Relaxed surfaces of FePd (P4/mmm)

Miller indices refer to the conventional cell with roughly a = 2.7 Å, c = 3.7 Å. A slab's termination, or an adsorbate's site, needn't be the most stable one. Unless it was free, the lattice is the bulk crystal's, which may come from another functional.

A (001) slab with Pd beyond the crystal's formula (Fe3Pd4, net moment 11 μB), relaxed in r2SCAN:
7
Lattice="2.7065 0 0 0 2.7065 0 0 0 25.4953" pbc="T T F"
Pd 1.353 1.353 7.221
Fe 0 0 9.004
Pd 1.353 1.353 10.888
Fe 0 0 12.748
Pd 1.353 1.353 14.608
Fe 0 0 16.491
Pd 1.353 1.353 18.274

A (001) slab with Pd3 beyond the crystal's formula (Fe2Pd5, net moment 7.6 μB), relaxed in r2SCAN:
7
Lattice="2.7065 0 0 0 2.7065 0 0 0 25.4953" pbc="T T F"
Pd 0 0 7.034
Pd 1.353 1.353 9.08
Fe 0 0 10.874
Pd 1.353 1.353 12.748
Fe 0 0 14.621
Pd 1.353 1.353 16.415
Pd 0 0 18.461

A (001) slab with Fe2 beyond the crystal's formula (Fe8Pd6, net moment 26.7 μB), relaxed in r2SCAN:
14
Lattice="3.8275 0 0 0 3.8275 0 0 0 25.4953" pbc="T T F"
Pd 0 1.914 7.192
Fe 1.914 0 7.407
Fe 0 0 9.021
Fe 1.914 1.914 9.021
Pd 1.914 0 10.886
Pd 0 1.914 10.864
Fe 0 0 12.748
Fe 1.914 1.914 12.748
Pd 1.914 0 14.609
Pd 0 1.914 14.632
Fe 0 0 16.475
Fe 1.914 1.914 16.475
Fe 1.914 0 18.089
Pd 0 1.914 18.303
